Relaxed surfaces of SmIr3P (I4mm)

Miller indices refer to the conventional cell with roughly a = 4.0 Å, c = 10.6 Å. A slab's termination, or an adsorbate's site, needn't be the most stable one. Unless it was free, the lattice is the bulk crystal's, which may come from another functional.

A (112) slab (9 Ir, 3 P and 3 Sm atoms), relaxed in RPBE with the first 9 atoms held:
15
Lattice="5.7165 0 0 0 6.0521 0 0 0 21.5648" pbc="T T F"
Ir 0 3.837 6.536
Sm 2.858 4.798 6.935
Ir 1.424 1.637 7.019
Ir 4.292 1.637 7.019
P 0 5.904 7.436
Ir 2.858 2.548 8.999
Ir 1.429 0.249 9.389
Ir 4.287 0.249 9.389
Sm 0 3.351 9.429
P 2.858 4.536 10.021
Ir 0 1.118 11.636
Ir 1.429 4.884 11.798
Ir 4.288 4.884 11.798
Sm 2.858 1.892 11.878
P 0 3.191 12.465

A (112) slab (9 Ir, 3 P and 3 Sm atoms), relaxed in RPBE with the first 6 atoms held:
15
Lattice="5.7165 0 0 0 6.0521 0 0 0 21.5648" pbc="T T F"
P 0 3.194 6.588
Sm 2.858 1.897 7.185
Ir 1.42 4.894 7.248
Ir 4.297 4.894 7.248
Ir 0 1.127 7.427
P 2.858 4.538 8.999
Ir 1.377 0.227 9.667
Ir 4.34 0.227 9.667
Sm 0 3.322 9.653
Ir 2.858 2.539 10.015
P 0 5.881 11.665
Ir 1.443 1.613 12.02
Ir 4.273 1.613 12.02
Sm 2.858 4.774 12.105
Ir 0 3.801 12.528

A (112) slab with CO added as an adsorbate (1 C, 9 Ir, 1 O, 3 P and 3 Sm atoms), relaxed in RPBE with the first 6 atoms held:
17
Lattice="5.7165 0 0 0 6.0521 0 0 0 21.5648" pbc="T T F"
P 0 3.194 6.588
Sm 2.858 1.897 7.185
Ir 1.42 4.894 7.248
Ir 4.297 4.894 7.248
Ir 0 1.127 7.427
P 2.858 4.538 8.999
Sm 0 3.372 9.588
Ir 1.406 0.259 9.655
Ir 4.31 0.259 9.655
Ir 2.858 2.56 10.033
P 0 5.878 11.563
Ir 1.413 1.623 12.127
Ir 4.303 1.623 12.127
Sm 2.858 4.678 12.199
Ir 0 3.826 12.461
C 2.859 1.021 13.358
O 2.858 0.246 14.315

A (112) slab with CO added as an adsorbate (1 C, 9 Ir, 1 O, 3 P and 3 Sm atoms), relaxed in RPBE with the first 6 atoms held:
17
Lattice="5.7165 0 0 0 6.0521 0 0 0 21.5648" pbc="T T F"
P 0 3.194 6.588
Sm 2.858 1.897 7.185
Ir 1.42 4.894 7.248
Ir 4.297 4.894 7.248
Ir 0 1.127 7.427
P 2.858 4.538 8.999
Ir 1.395 0.247 9.641
Sm 5.704 3.328 9.627
Ir 4.331 0.251 9.694
Ir 2.861 2.543 10.023
P 5.682 5.881 11.607
Ir 1.33 1.623 11.974
Sm 2.786 4.708 12.105
Ir 4.09 1.523 12.271
Ir 5.67 3.825 12.459
C 3.942 1.609 14.116
O 3.827 1.59 15.28

A (112) slab with H added as an adsorbate (1 H, 9 Ir, 3 P and 3 Sm atoms), relaxed in RPBE with the first 6 atoms held:
16
Lattice="5.7165 0 0 0 6.0521 0 0 0 21.5648" pbc="T T F"
P 0 3.194 6.588
Sm 2.858 1.897 7.185
Ir 1.42 4.894 7.248
Ir 4.297 4.894 7.248
Ir 0 1.127 7.427
P 2.858 4.538 8.999
Sm 0 3.346 9.625
Ir 1.39 0.245 9.653
Ir 4.326 0.245 9.653
Ir 2.858 2.551 10.042
P 0 5.903 11.609
Ir 1.392 1.65 12.07
Ir 4.325 1.65 12.07
Sm 2.858 4.769 12.085
Ir 0 3.861 12.52
H 2.858 1.28 13.015

A (112) slab with H added as an adsorbate (1 H, 9 Ir, 3 P and 3 Sm atoms), relaxed in RPBE with the first 9 atoms held:
16
Lattice="5.7165 0 0 0 6.0521 0 0 0 21.5648" pbc="T T F"
Ir 0 3.837 6.536
Sm 2.858 4.798 6.935
Ir 1.424 1.637 7.019
Ir 4.292 1.637 7.019
P 0 5.904 7.436
Ir 2.858 2.548 8.999
Ir 1.429 0.249 9.389
Ir 4.287 0.249 9.389
Sm 0 3.351 9.429
P 2.858 4.55 10.027
Ir 0 1.078 11.629
Sm 2.858 1.843 11.849
Ir 1.396 4.83 11.852
Ir 4.32 4.83 11.852
P 0 3.107 12.499
H 2.858 4.606 12.864

A (112) slab with H added as an adsorbate (1 H, 9 Ir, 3 P and 3 Sm atoms), relaxed in RPBE with the first 6 atoms held:
16
Lattice="5.7165 0 0 0 6.0521 0 0 0 21.5648" pbc="T T F"
P 0 3.194 6.588
Sm 2.858 1.897 7.185
Ir 1.42 4.894 7.248
Ir 4.297 4.894 7.248
Ir 0 1.127 7.427
P 2.858 4.538 8.999
Sm 0.02 3.316 9.625
Ir 1.372 0.222 9.676
Ir 4.348 0.219 9.674
Ir 2.883 2.54 10.012
P 0.024 5.866 11.663
Ir 4.272 1.599 12.028
Ir 1.428 1.658 11.999
Sm 2.898 4.769 12.127
Ir 5.69 3.768 12.633
H 4.798 4.492 13.791
